Relaxed structures from a DFT study of AlMe2Cl adsorbed on bare Co(0001)

They can include metastable forms and reference structures, such as a clean host or a free molecule. Learned potentials proposed many of the starting structures, and made any amorphous part.

A slab (AlC2ClCo64H6, net moment 115.6 μB), relaxed in r2SCAN+rVV10 with the first 32 atoms held:
74
Lattice="9.8533 0 0 -4.9267 8.5332 0 0 0 27" pbc="T T F"
Co 0 1.422 5
Co 2.463 1.422 5
Co 4.927 1.422 5
Co 7.39 1.422 5
Co -1.232 3.555 5
Co 1.232 3.555 5
Co 3.695 3.555 5
Co 6.158 3.555 5
Co -2.463 5.689 5
Co 0 5.689 5
Co 2.463 5.689 5
Co 4.927 5.689 5
Co -3.695 7.822 5
Co -1.232 7.822 5
Co 1.232 7.822 5
Co 3.695 7.822 5
Co 1.232 0.711 7.001
Co 3.695 0.711 7.001
Co 6.158 0.711 7.001
Co 8.622 0.711 7.001
Co 0 2.844 7.001
Co 2.463 2.844 7.001
Co 4.927 2.844 7.001
Co 7.39 2.844 7.001
Co -1.232 4.978 7.001
Co 1.232 4.978 7.001
Co 3.695 4.978 7.001
Co 6.158 4.978 7.001
Co -2.463 7.111 7.001
Co 0 7.111 7.001
Co 2.463 7.111 7.001
Co 4.927 7.111 7.001
Co -0.049 1.445 9.03
Co 2.425 1.447 9.047
Co 4.898 1.449 9.034
Co 7.348 1.45 9.048
Co -1.269 3.594 9.07
Co 1.201 3.571 9.053
Co 3.644 3.589 9.076
Co 6.113 3.595 9.06
Co -2.5 5.718 9.125
Co -0.044 5.711 9.058
Co 2.428 5.717 9.071
Co 4.891 5.708 9.09
Co -3.729 7.821 9.078
Co -1.285 7.834 9.064
Co 1.203 7.839 9.068
Co 3.655 7.841 9.082
Co 1.172 4.966 10.949
Co 1.157 0.747 10.956
Co 6.119 0.73 10.978
Co 3.703 0.753 10.964
Co 8.592 0.771 10.969
Co 2.437 2.827 11.038
Co 7.354 2.845 10.963
Co -0.02 2.851 10.974
Co 4.881 2.858 10.973
Co 3.66 4.999 11.045
Co 6.121 4.962 11.041
Co 2.433 7.115 11.049
Co -0.018 7.155 10.969
Co 4.863 7.151 11.045
Co -1.227 4.989 11.061
Co -2.502 7.212 11.138
C 3.641 6.401 12.671
Al 2.426 0.61 12.94
Cl -2.507 5.628 12.924
H 3.638 5.375 13.092
H 2.744 6.904 13.09
H 4.513 6.911 13.12
C 2.404 0.565 14.882
H 1.411 0.302 15.257
H 2.674 1.538 15.298
H -1.813 8.358 15.259

A slab (AlC2ClCo64H6, net moment 115.4 μB), relaxed in r2SCAN+rVV10 with the first 32 atoms held:
74
Lattice="9.8533 0 0 -4.9267 8.5332 0 0 0 27" pbc="T T F"
Co 0 1.422 5
Co 2.463 1.422 5
Co 4.927 1.422 5
Co 7.39 1.422 5
Co -1.232 3.555 5
Co 1.232 3.555 5
Co 3.695 3.555 5
Co 6.158 3.555 5
Co -2.463 5.689 5
Co 0 5.689 5
Co 2.463 5.689 5
Co 4.927 5.689 5
Co -3.695 7.822 5
Co -1.232 7.822 5
Co 1.232 7.822 5
Co 3.695 7.822 5
Co 1.232 0.711 7.001
Co 3.695 0.711 7.001
Co 6.158 0.711 7.001
Co 8.622 0.711 7.001
Co 0 2.844 7.001
Co 2.463 2.844 7.001
Co 4.927 2.844 7.001
Co 7.39 2.844 7.001
Co -1.232 4.978 7.001
Co 1.232 4.978 7.001
Co 3.695 4.978 7.001
Co 6.158 4.978 7.001
Co -2.463 7.111 7.001
Co 0 7.111 7.001
Co 2.463 7.111 7.001
Co 4.927 7.111 7.001
Co 3.655 3.573 9.038
Co -0.039 5.713 9.042
Co 2.415 5.725 9.039
Co -1.271 7.846 9.045
Co -0.047 1.442 9.065
Co 4.905 1.438 9.058
Co 7.353 1.446 9.107
Co 2.422 1.453 9.052
Co -1.275 3.569 9.061
Co 1.196 3.576 9.062
Co 6.129 3.597 9.098
Co -2.522 5.705 9.093
Co 4.907 5.698 9.069
Co -3.735 7.849 9.051
Co 1.198 7.859 9.075
Co 3.657 7.853 9.068
Co 1.209 0.731 10.968
Co 3.665 0.741 10.967
Co 0 2.877 10.967
Co 2.452 2.869 11.007
Co 4.862 2.869 10.963
Co -1.242 4.995 10.955
Co 1.204 5.003 10.982
Co 3.637 5.002 10.954
Co -0.033 7.13 10.972
Co 2.433 7.096 10.978
Co 4.885 7.116 10.976
Co -2.487 7.154 10.962
Co 6.084 0.716 11.067
Co 8.637 0.704 11.058
Co 7.364 2.892 11.05
Co 6.139 5.01 11.185
Cl 7.386 1.418 12.891
H -2.54 5.595 13.044
Al 4.671 4.387 13.063
C 6.451 5.192 13.594
H 6.856 4.398 14.231
H 6.104 6.021 14.223
H 2.685 3.502 14.432
C 3.714 3.789 14.653
H 4.222 2.916 15.077
H 3.699 4.566 15.424

A slab (AlC2ClCo64H6, net moment 115.3 μB), relaxed in r2SCAN+rVV10 with the first 32 atoms held:
74
Lattice="9.8533 0 0 -4.9267 8.5332 0 0 0 27" pbc="T T F"
Co 0 1.422 5
Co 2.463 1.422 5
Co 4.927 1.422 5
Co 7.39 1.422 5
Co -1.232 3.555 5
Co 1.232 3.555 5
Co 3.695 3.555 5
Co 6.158 3.555 5
Co -2.463 5.689 5
Co 0 5.689 5
Co 2.463 5.689 5
Co 4.927 5.689 5
Co -3.695 7.822 5
Co -1.232 7.822 5
Co 1.232 7.822 5
Co 3.695 7.822 5
Co 1.232 0.711 7.001
Co 3.695 0.711 7.001
Co 6.158 0.711 7.001
Co 8.622 0.711 7.001
Co 0 2.844 7.001
Co 2.463 2.844 7.001
Co 4.927 2.844 7.001
Co 7.39 2.844 7.001
Co -1.232 4.978 7.001
Co 1.232 4.978 7.001
Co 3.695 4.978 7.001
Co 6.158 4.978 7.001
Co -2.463 7.111 7.001
Co 0 7.111 7.001
Co 2.463 7.111 7.001
Co 4.927 7.111 7.001
Co -0.043 1.45 9.049
Co 2.425 1.441 9.041
Co 1.194 3.581 9.047
Co 2.42 5.709 9.046
Co 4.903 5.708 9.05
Co 3.651 7.84 9.049
Co 4.894 1.449 9.1
Co 7.347 1.447 9.088
Co -1.281 3.576 9.078
Co 3.67 3.565 9.053
Co 6.116 3.58 9.114
Co -2.495 5.707 9.073
Co -0.047 5.704 9.063
Co -3.726 7.84 9.065
Co -1.271 7.838 9.058
Co 1.197 7.857 9.062
Co 1.206 0.736 10.97
Co 3.624 0.714 10.966
Co 8.63 0.711 10.962
Co 2.432 2.838 10.98
Co 7.372 2.837 11.033
Co -0.009 2.876 10.984
Co -1.249 4.99 11.046
Co 1.191 4.995 11.005
Co 3.687 5.007 10.97
Co 6.112 5.037 11.034
Co -2.492 7.139 11.038
Co 0.002 7.131 10.961
Co 2.43 7.095 10.996
Co 4.867 7.135 10.961
Co 6.113 0.716 11.059
Co 4.862 2.887 11.127
C -2.49 5.708 12.66
Cl 6.182 2.131 12.928
Al 2.532 4.252 12.923
H -1.605 5.192 13.083
H 6.48 5.209 13.101
H -2.476 6.732 13.085
C 2.565 4.258 14.867
H 3.447 3.728 15.237
H 1.68 3.764 15.276
H 2.594 5.279 15.255

A slab (AlC2ClCo64H6, net moment 115.5 μB), relaxed in r2SCAN+rVV10 with the first 32 atoms held:
74
Lattice="9.8533 0 0 -4.9267 8.5332 0 0 0 27" pbc="T T F"
Co 0 1.422 5
Co 2.463 1.422 5
Co 4.927 1.422 5
Co 7.39 1.422 5
Co -1.232 3.555 5
Co 1.232 3.555 5
Co 3.695 3.555 5
Co 6.158 3.555 5
Co -2.463 5.689 5
Co 0 5.689 5
Co 2.463 5.689 5
Co 4.927 5.689 5
Co -3.695 7.822 5
Co -1.232 7.822 5
Co 1.232 7.822 5
Co 3.695 7.822 5
Co 1.232 0.711 7.001
Co 3.695 0.711 7.001
Co 6.158 0.711 7.001
Co 8.622 0.711 7.001
Co 0 2.844 7.001
Co 2.463 2.844 7.001
Co 4.927 2.844 7.001
Co 7.39 2.844 7.001
Co -1.232 4.978 7.001
Co 1.232 4.978 7.001
Co 3.695 4.978 7.001
Co 6.158 4.978 7.001
Co -2.463 7.111 7.001
Co 0 7.111 7.001
Co 2.463 7.111 7.001
Co 4.927 7.111 7.001
Co 2.418 1.446 9.047
Co 7.348 1.434 9.031
Co -1.264 3.591 9.048
Co -3.736 7.85 9.048
Co 3.649 7.843 9.049
Co -0.043 1.45 9.057
Co 4.886 1.454 9.056
Co 1.189 3.588 9.072
Co 3.652 3.574 9.055
Co 6.109 3.601 9.079
Co -2.513 5.694 9.101
Co -0.039 5.717 9.109
Co 2.411 5.709 9.062
Co 4.9 5.704 9.083
Co -1.268 7.84 9.06
Co 1.177 7.844 9.072
Co 7.358 2.841 10.939
Co 1.199 0.743 10.976
Co 3.66 0.744 10.968
Co 6.129 0.75 10.98
Co 8.572 0.744 10.978
Co -0.043 2.842 10.982
Co 2.432 2.865 10.974
Co 4.903 2.859 11.003
Co -1.289 4.966 11.05
Co 3.645 4.995 10.957
Co 2.442 7.147 10.971
Co 4.882 7.15 10.962
Co -2.511 7.157 10.96
Co 1.225 4.979 11.067
Co -0.045 7.176 11.058
Co 6.099 5.011 11.163
Cl -0.04 5.736 12.918
Al 7.284 3.931 13.103
H 5.246 5.909 13.07
C 5.947 5.312 13.671
H -3.308 6.034 14.239
H -0.769 2.588 14.342
H 5.315 4.744 14.365
C 8.101 2.985 14.602
H 7.475 2.135 14.894
H -1.645 3.637 15.473

A slab (AlC2ClCo64H6, net moment 115.4 μB), relaxed in r2SCAN+rVV10 with the first 32 atoms held:
74
Lattice="9.8533 0 0 -4.9267 8.5332 0 0 0 27" pbc="T T F"
Co 0 1.422 5
Co 2.463 1.422 5
Co 4.927 1.422 5
Co 7.39 1.422 5
Co -1.232 3.555 5
Co 1.232 3.555 5
Co 3.695 3.555 5
Co 6.158 3.555 5
Co -2.463 5.689 5
Co 0 5.689 5
Co 2.463 5.689 5
Co 4.927 5.689 5
Co -3.695 7.822 5
Co -1.232 7.822 5
Co 1.232 7.822 5
Co 3.695 7.822 5
Co 1.232 0.711 7.001
Co 3.695 0.711 7.001
Co 6.158 0.711 7.001
Co 8.622 0.711 7.001
Co 0 2.844 7.001
Co 2.463 2.844 7.001
Co 4.927 2.844 7.001
Co 7.39 2.844 7.001
Co -1.232 4.978 7.001
Co 1.232 4.978 7.001
Co 3.695 4.978 7.001
Co 6.158 4.978 7.001
Co -2.463 7.111 7.001
Co 0 7.111 7.001
Co 2.463 7.111 7.001
Co 4.927 7.111 7.001
Co -1.27 3.568 9.037
Co 3.654 3.578 9.041
Co -2.516 5.718 9.038
Co -0.039 1.446 9.059
Co 2.425 1.441 9.05
Co 4.894 1.439 9.062
Co 7.343 1.441 9.069
Co 1.19 3.591 9.081
Co 6.121 3.582 9.058
Co -0.015 5.713 9.086
Co 2.408 5.717 9.099
Co 4.886 5.715 9.05
Co -3.731 7.848 9.058
Co -1.258 7.835 9.069
Co 1.194 7.85 9.112
Co 3.645 7.841 9.065
Co -1.294 4.995 10.945
Co 1.195 0.726 10.986
Co 3.644 0.734 10.966
Co 8.61 0.747 10.973
Co 2.444 2.847 10.96
Co -0.059 2.874 10.991
Co 4.896 2.871 10.964
Co 7.363 2.881 10.987
Co 3.683 4.999 10.958
Co 6.137 5.002 10.98
Co -2.491 7.118 10.985
Co 4.9 7.134 10.974
Co 6.12 0.782 11.052
Co 1.212 4.954 11.105
Co -0.074 7.104 11.082
Co 2.47 7.127 11.058
Cl 1.221 7.915 12.923
H 2.293 4.425 13.079
Al -0.349 5.322 13.146
C 1.412 4.584 13.718
H 1.189 3.607 14.162
H -2.175 6.656 14.349
H 1.744 5.27 14.507
C -1.572 5.779 14.598
H -2.267 4.953 14.776
H -1.036 5.978 15.53

A slab (AlC2ClCo64H6, net moment 115.3 μB), relaxed in r2SCAN+rVV10 with the first 32 atoms held:
74
Lattice="9.8533 0 0 -4.9267 8.5332 0 0 0 27" pbc="T T F"
Co 0 1.422 5
Co 2.463 1.422 5
Co 4.927 1.422 5
Co 7.39 1.422 5
Co -1.232 3.555 5
Co 1.232 3.555 5
Co 3.695 3.555 5
Co 6.158 3.555 5
Co -2.463 5.689 5
Co 0 5.689 5
Co 2.463 5.689 5
Co 4.927 5.689 5
Co -3.695 7.822 5
Co -1.232 7.822 5
Co 1.232 7.822 5
Co 3.695 7.822 5
Co 1.232 0.711 7.001
Co 3.695 0.711 7.001
Co 6.158 0.711 7.001
Co 8.622 0.711 7.001
Co 0 2.844 7.001
Co 2.463 2.844 7.001
Co 4.927 2.844 7.001
Co 7.39 2.844 7.001
Co -1.232 4.978 7.001
Co 1.232 4.978 7.001
Co 3.695 4.978 7.001
Co 6.158 4.978 7.001
Co -2.463 7.111 7.001
Co 0 7.111 7.001
Co 2.463 7.111 7.001
Co 4.927 7.111 7.001
Co 2.426 1.447 9.042
Co -0.039 5.711 9.049
Co -0.041 1.448 9.055
Co 4.889 1.441 9.061
Co 7.339 1.444 9.091
Co -1.284 3.568 9.07
Co 1.182 3.577 9.057
Co 3.651 3.586 9.065
Co 6.141 3.585 9.084
Co -2.511 5.709 9.057
Co 2.425 5.704 9.067
Co 4.875 5.709 9.09
Co -3.733 7.842 9.056
Co -1.275 7.84 9.057
Co 3.65 7.843 9.051
Co 1.183 7.855 9.071
Co 4.869 2.857 10.943
Co 1.204 0.731 10.97
Co 3.649 0.72 10.969
Co 8.626 0.721 10.975
Co -0.034 2.879 10.991
Co 2.411 2.855 10.969
Co -1.27 4.992 10.988
Co 1.185 5.003 10.979
Co 6.111 5.024 11.033
Co -2.48 7.124 10.991
Co -0.033 7.117 10.983
Co 2.422 7.122 10.97
Co 4.895 7.168 10.977
Co 6.121 0.741 11.063
Co 7.363 2.803 11.101
Co 3.661 4.984 11.066
H 6.299 0.876 12.888
C 6.92 1.828 12.924
Al 7.352 4.206 13.024
Cl 5.094 4.923 13.266
H 7.829 1.498 13.439
H 6.3 2.344 13.682
H -0.775 3.822 14.842
C -1.725 4.361 14.798
H -1.522 5.41 15.027
H 7.47 3.97 15.577

A slab (AlC2ClCo64H6, net moment 115.4 μB), relaxed in r2SCAN+rVV10 with the first 32 atoms held:
74
Lattice="9.8533 0 0 -4.9267 8.5332 0 0 0 27" pbc="T T F"
Co 0 1.422 5
Co 2.463 1.422 5
Co 4.927 1.422 5
Co 7.39 1.422 5
Co -1.232 3.555 5
Co 1.232 3.555 5
Co 3.695 3.555 5
Co 6.158 3.555 5
Co -2.463 5.689 5
Co 0 5.689 5
Co 2.463 5.689 5
Co 4.927 5.689 5
Co -3.695 7.822 5
Co -1.232 7.822 5
Co 1.232 7.822 5
Co 3.695 7.822 5
Co 1.232 0.711 7.001
Co 3.695 0.711 7.001
Co 6.158 0.711 7.001
Co 8.622 0.711 7.001
Co 0 2.844 7.001
Co 2.463 2.844 7.001
Co 4.927 2.844 7.001
Co 7.39 2.844 7.001
Co -1.232 4.978 7.001
Co 1.232 4.978 7.001
Co 3.695 4.978 7.001
Co 6.158 4.978 7.001
Co -2.463 7.111 7.001
Co 0 7.111 7.001
Co 2.463 7.111 7.001
Co 4.927 7.111 7.001
Co 4.884 1.442 9.049
Co 7.351 1.442 9.048
Co -0.038 1.445 9.061
Co 2.42 1.445 9.064
Co -1.271 3.577 9.053
Co 1.192 3.588 9.065
Co 3.651 3.575 9.057
Co 6.117 3.579 9.057
Co -2.504 5.713 9.055
Co -0.045 5.718 9.086
Co 2.426 5.717 9.086
Co 4.884 5.714 9.055
Co -1.262 7.84 9.064
Co 1.191 7.84 9.102
Co 3.645 7.842 9.065
Co -3.736 7.854 9.056
Co 1.196 0.734 11
Co 3.66 0.727 10.974
Co 8.589 0.728 10.976
Co 6.124 0.767 10.975
Co -0.031 2.858 11.004
Co 2.424 2.858 11.01
Co 4.888 2.862 10.971
Co 7.36 2.862 10.97
Co -1.301 4.974 10.974
Co 1.197 4.994 11.027
Co 3.695 4.974 10.973
Co 6.123 4.998 10.981
Co -2.499 7.138 10.977
Co 4.892 7.138 10.977
Co -0.046 7.127 11.068
Co 2.441 7.126 11.066
Cl 1.195 6.354 12.979
Al 1.177 3.638 13.231
H -1.288 4.207 13.852
H 3.642 4.154 13.89
H 3.302 2.442 14.109
H -0.969 2.499 14.126
C 2.874 3.443 14.211
C -0.532 3.498 14.201
H 2.676 3.615 15.275
H -0.342 3.702 15.262

A slab (AlC2ClCo64H6, net moment 115.1 μB), relaxed in r2SCAN+rVV10 with the first 32 atoms held:
74
Lattice="9.8533 0 0 -4.9267 8.5332 0 0 0 27" pbc="T T F"
Co 0 1.422 5
Co 2.463 1.422 5
Co 4.927 1.422 5
Co 7.39 1.422 5
Co -1.232 3.555 5
Co 1.232 3.555 5
Co 3.695 3.555 5
Co 6.158 3.555 5
Co -2.463 5.689 5
Co 0 5.689 5
Co 2.463 5.689 5
Co 4.927 5.689 5
Co -3.695 7.822 5
Co -1.232 7.822 5
Co 1.232 7.822 5
Co 3.695 7.822 5
Co 1.232 0.711 7.001
Co 3.695 0.711 7.001
Co 6.158 0.711 7.001
Co 8.622 0.711 7.001
Co 0 2.844 7.001
Co 2.463 2.844 7.001
Co 4.927 2.844 7.001
Co 7.39 2.844 7.001
Co -1.232 4.978 7.001
Co 1.232 4.978 7.001
Co 3.695 4.978 7.001
Co 6.158 4.978 7.001
Co -2.463 7.111 7.001
Co 0 7.111 7.001
Co 2.463 7.111 7.001
Co 4.927 7.111 7.001
Co 2.421 1.446 9.04
Co 4.886 1.447 9.042
Co 3.658 3.579 9.05
Co 4.881 5.712 9.05
Co -0.041 1.441 9.081
Co 7.356 1.441 9.075
Co -1.271 3.58 9.091
Co 1.169 3.586 9.072
Co 6.134 3.568 9.061
Co -2.496 5.706 9.057
Co -0.037 5.709 9.097
Co 2.417 5.704 9.073
Co -3.74 7.844 9.052
Co -1.264 7.831 9.062
Co 1.189 7.836 9.065
Co 3.653 7.852 9.063
Co 1.26 0.728 10.991
Co 3.665 0.724 10.988
Co 6.079 0.732 10.971
Co 8.581 0.735 11.039
Co -0.031 2.822 11.034
Co 2.41 2.873 10.972
Co 4.915 2.87 10.995
Co -1.31 5.016 11.037
Co 3.671 4.967 11.003
Co 6.12 4.984 10.964
Co -2.519 7.146 10.966
Co 2.457 7.137 10.964
Co 4.894 7.122 10.969
Co 7.361 2.854 11.052
Co 1.239 4.965 11.064
Co -0.031 7.181 11.056
C 8.583 2.155 12.659
Al 3.627 2.182 12.923
Cl -0.035 5.709 12.886
H 8.581 1.123 13.07
H -0.379 2.653 13.089
H 7.704 2.662 13.105
C 3.598 2.177 14.867
H 3.331 1.189 15.25
H 2.869 2.898 15.244
H 4.577 2.445 15.274

The free adsorbate (AlC2ClH6), relaxed in r2SCAN+rVV10:
10
AlC2ClH6
Al -0.376 0.382 -0.269
C 0.966 1.161 0.891
H 0.702 2.166 1.222
H 1.922 1.239 0.363
H 1.15 0.544 1.774
C -0.619 -1.507 -0.619
H 0.133 -2.131 -0.134
H -0.589 -1.716 -1.692
H -1.601 -1.841 -0.273
Cl -1.69 1.702 -1.263

A slab (AlC2ClCo64H6, net moment 103 μB), relaxed in rev-vdW-DF2 with the first 32 atoms held:
74
Lattice="9.8918 0 0 -4.9459 8.5665 0 0 0 27.1053" pbc="T T F"
Co 0 1.428 5.019
Co 2.473 1.428 5.019
Co 4.946 1.428 5.019
Co 7.419 1.428 5.019
Co -1.237 3.569 5.019
Co 1.237 3.569 5.019
Co 3.709 3.569 5.019
Co 6.182 3.569 5.019
Co -2.473 5.711 5.019
Co 0 5.711 5.019
Co 2.473 5.711 5.019
Co 4.946 5.711 5.019
Co -3.709 7.853 5.019
Co -1.237 7.853 5.019
Co 1.237 7.853 5.019
Co 3.709 7.853 5.019
Co 1.237 0.714 7.028
Co 3.709 0.714 7.028
Co 6.182 0.714 7.028
Co 8.656 0.714 7.028
Co 0 2.855 7.028
Co 2.473 2.855 7.028
Co 4.946 2.855 7.028
Co 7.419 2.855 7.028
Co -1.237 4.997 7.028
Co 1.237 4.997 7.028
Co 3.709 4.997 7.028
Co 6.182 4.997 7.028
Co -2.473 7.139 7.028
Co 0 7.139 7.028
Co 2.473 7.139 7.028
Co 4.946 7.139 7.028
Co 0.008 1.422 9.049
Co 1.243 3.567 9.05
Co 0.005 5.712 9.046
Co 2.482 1.428 9.054
Co 4.957 1.427 9.079
Co 7.417 1.426 9.082
Co -1.241 3.56 9.058
Co 3.72 3.571 9.081
Co 6.189 3.569 9.095
Co -2.474 5.705 9.054
Co 2.49 5.707 9.058
Co 4.95 5.708 9.091
Co -3.711 7.846 9.073
Co -1.228 7.85 9.056
Co 3.719 7.845 9.067
Co 1.24 7.857 9.069
Co 1.24 0.724 11.002
Co 3.681 0.699 10.985
Co 8.686 0.713 10.989
Co 0.003 2.832 10.996
Co 4.944 2.819 11.037
Co 2.446 2.861 11.014
Co -1.24 4.999 10.99
Co 1.252 5.009 10.986
Co 6.225 5.013 11.044
Co -2.441 7.145 10.991
Co -0.002 7.111 11.019
Co 2.447 7.149 10.99
Co 6.188 0.711 11.057
Co 7.432 2.85 11.077
Co 3.676 4.982 11.062
Co 4.945 7.177 11.063
C 6.139 2.11 12.658
Al 0.057 4.29 12.93
Cl 4.959 5.713 12.89
H 6.137 1.083 13.098
H 5.225 2.615 13.061
H 7.007 2.639 13.116
C -0.005 4.277 14.886
H -0.881 4.837 15.248
H -0.069 3.248 15.269
H 0.899 4.745 15.305

A slab (AlC2ClCo64H6, net moment 105.7 μB), relaxed in vdW-DF2 with the first 32 atoms held:
74
Lattice="10.2031 0 0 -5.1016 8.8362 0 0 0 27.9585" pbc="T T F"
Co 0 1.472 5.178
Co 2.55 1.472 5.178
Co 5.102 1.472 5.178
Co 7.652 1.472 5.178
Co -1.276 3.681 5.178
Co 1.276 3.681 5.178
Co 3.826 3.681 5.178
Co 6.377 3.681 5.178
Co -2.55 5.891 5.178
Co 0 5.891 5.178
Co 2.55 5.891 5.178
Co 5.102 5.891 5.178
Co -3.826 8.1 5.178
Co -1.276 8.1 5.178
Co 1.276 8.1 5.178
Co 3.826 8.1 5.178
Co 1.276 0.736 7.249
Co 3.826 0.736 7.249
Co 6.377 0.736 7.249
Co 8.928 0.736 7.249
Co 0 2.945 7.249
Co 2.55 2.945 7.249
Co 5.102 2.945 7.249
Co 7.652 2.945 7.249
Co -1.276 5.155 7.249
Co 1.276 5.155 7.249
Co 3.826 5.155 7.249
Co 6.377 5.155 7.249
Co -2.55 7.363 7.249
Co 0 7.363 7.249
Co 2.55 7.363 7.249
Co 5.102 7.363 7.249
Co 5.114 1.467 9.348
Co 7.662 1.468 9.349
Co 0.009 5.885 9.349
Co -1.264 8.092 9.348
Co 0.013 1.467 9.351
Co 2.563 1.466 9.354
Co -1.268 3.677 9.366
Co 1.287 3.674 9.351
Co 3.837 3.675 9.351
Co 6.396 3.692 9.388
Co -2.55 5.869 9.387
Co 2.564 5.885 9.355
Co 5.128 5.876 9.379
Co -3.814 8.094 9.351
Co 1.287 8.093 9.357
Co 3.838 8.091 9.355
Co 6.389 0.733 11.345
Co 8.936 0.735 11.347
Co 5.099 2.92 11.337
Co 1.281 5.148 11.347
Co 3.811 5.147 11.344
Co -2.53 7.378 11.337
Co 0.009 7.355 11.344
Co 5.101 7.38 11.344
Co 1.284 0.739 11.351
Co 3.836 0.731 11.351
Co 0.016 2.936 11.355
Co 2.553 2.937 11.351
Co 7.681 2.935 11.379
Co -1.252 5.136 11.379
Co 2.552 7.363 11.356
Co 6.377 5.154 11.487
Al -2.217 4.232 13.855
Cl 5.975 5.385 13.945
H 6.81 1.9 14.293
H -0.805 6.43 14.292
H 8.552 1.795 14.587
H 0.172 4.984 14.584
C 7.676 2.445 14.673
C -0.832 5.407 14.671
H 7.504 2.635 15.741
H -1.083 5.457 15.74

A slab (AlC2ClCo64H6, net moment 103.3 μB), relaxed in rev-vdW-DF2 with the first 32 atoms held:
74
Lattice="9.8918 0 0 -4.9459 8.5665 0 0 0 27.1053" pbc="T T F"
Co 0 1.428 5.019
Co 2.473 1.428 5.019
Co 4.946 1.428 5.019
Co 7.419 1.428 5.019
Co -1.237 3.569 5.019
Co 1.237 3.569 5.019
Co 3.709 3.569 5.019
Co 6.182 3.569 5.019
Co -2.473 5.711 5.019
Co 0 5.711 5.019
Co 2.473 5.711 5.019
Co 4.946 5.711 5.019
Co -3.709 7.853 5.019
Co -1.237 7.853 5.019
Co 1.237 7.853 5.019
Co 3.709 7.853 5.019
Co 1.237 0.714 7.028
Co 3.709 0.714 7.028
Co 6.182 0.714 7.028
Co 8.656 0.714 7.028
Co 0 2.855 7.028
Co 2.473 2.855 7.028
Co 4.946 2.855 7.028
Co 7.419 2.855 7.028
Co -1.237 4.997 7.028
Co 1.237 4.997 7.028
Co 3.709 4.997 7.028
Co 6.182 4.997 7.028
Co -2.473 7.139 7.028
Co 0 7.139 7.028
Co 2.473 7.139 7.028
Co 4.946 7.139 7.028
Co 2.479 1.421 9.048
Co 1.238 3.57 9.048
Co 2.472 5.708 9.05
Co 0.004 1.426 9.062
Co 4.959 1.429 9.09
Co 7.418 1.426 9.082
Co -1.24 3.565 9.079
Co 3.722 3.559 9.057
Co 6.184 3.567 9.101
Co -2.465 5.707 9.08
Co 0 5.703 9.06
Co 4.957 5.706 9.051
Co -3.699 7.848 9.071
Co -1.234 7.845 9.067
Co 3.711 7.848 9.059
Co 1.245 7.859 9.066
Co 1.242 0.716 11.005
Co 3.682 0.704 10.991
Co 8.69 0.697 10.993
Co 2.462 2.827 10.985
Co 7.444 2.834 11.037
Co 0.031 2.864 11.01
Co 1.231 4.996 11.008
Co 3.731 5.014 10.981
Co 6.177 5.035 11.044
Co 0.027 7.137 10.985
Co 2.483 7.105 11.018
Co 4.926 7.147 10.993
Co 6.182 0.683 11.058
Co 4.909 2.876 11.091
Co -1.223 5 11.057
Co -2.467 7.145 11.061
C -2.463 5.716 12.657
Cl 6.229 2.116 12.904
Al 2.55 4.235 12.929
H -1.571 5.185 13.075
H 6.536 5.209 13.097
H -2.442 6.742 13.1
C 2.6 4.232 14.885
H 3.586 3.895 15.241
H 1.836 3.556 15.297
H 2.418 5.243 15.279

A slab (AlC2ClCo64H6, net moment 105.4 μB), relaxed in vdW-DF2 with the first 32 atoms held:
74
Lattice="10.2031 0 0 -5.1016 8.8362 0 0 0 27.9585" pbc="T T F"
Co 0 1.472 5.178
Co 2.55 1.472 5.178
Co 5.102 1.472 5.178
Co 7.652 1.472 5.178
Co -1.276 3.681 5.178
Co 1.276 3.681 5.178
Co 3.826 3.681 5.178
Co 6.377 3.681 5.178
Co -2.55 5.891 5.178
Co 0 5.891 5.178
Co 2.55 5.891 5.178
Co 5.102 5.891 5.178
Co -3.826 8.1 5.178
Co -1.276 8.1 5.178
Co 1.276 8.1 5.178
Co 3.826 8.1 5.178
Co 1.276 0.736 7.249
Co 3.826 0.736 7.249
Co 6.377 0.736 7.249
Co 8.928 0.736 7.249
Co 0 2.945 7.249
Co 2.55 2.945 7.249
Co 5.102 2.945 7.249
Co 7.652 2.945 7.249
Co -1.276 5.155 7.249
Co 1.276 5.155 7.249
Co 3.826 5.155 7.249
Co 6.377 5.155 7.249
Co -2.55 7.363 7.249
Co 0 7.363 7.249
Co 2.55 7.363 7.249
Co 5.102 7.363 7.249
Co 0.004 1.47 9.344
Co 2.558 1.468 9.334
Co 1.282 3.683 9.34
Co 2.551 5.883 9.342
Co 5.115 5.88 9.344
Co 1.285 8.108 9.35
Co 3.828 8.093 9.34
Co 5.119 1.472 9.383
Co 7.652 1.469 9.376
Co -1.279 3.677 9.371
Co 3.84 3.67 9.352
Co 6.382 3.679 9.397
Co -2.54 5.886 9.365
Co 0 5.878 9.35
Co -3.812 8.092 9.362
Co -1.275 8.089 9.355
Co 1.283 0.738 11.343
Co 3.791 0.72 11.327
Co 8.974 0.714 11.33
Co 0.029 2.954 11.346
Co 3.849 5.17 11.348
Co 0.036 7.363 11.323
Co 5.073 7.373 11.331
Co 6.374 0.697 11.414
Co 2.542 2.917 11.355
Co 7.687 2.915 11.386
Co 5.063 2.968 11.431
Co -1.265 5.16 11.408
Co 1.263 5.154 11.374
Co 6.376 5.202 11.389
Co 2.561 7.329 11.355
Co -2.543 7.363 11.413
C -2.55 5.889 13.161
Al 2.608 4.393 13.31
Cl 6.43 2.192 13.373
H -1.671 5.364 13.563
H 6.768 5.382 13.571
H -2.536 6.903 13.586
C 2.659 4.385 15.281
H 3.652 4.095 15.635
H 1.932 3.674 15.685
H 2.428 5.376 15.68
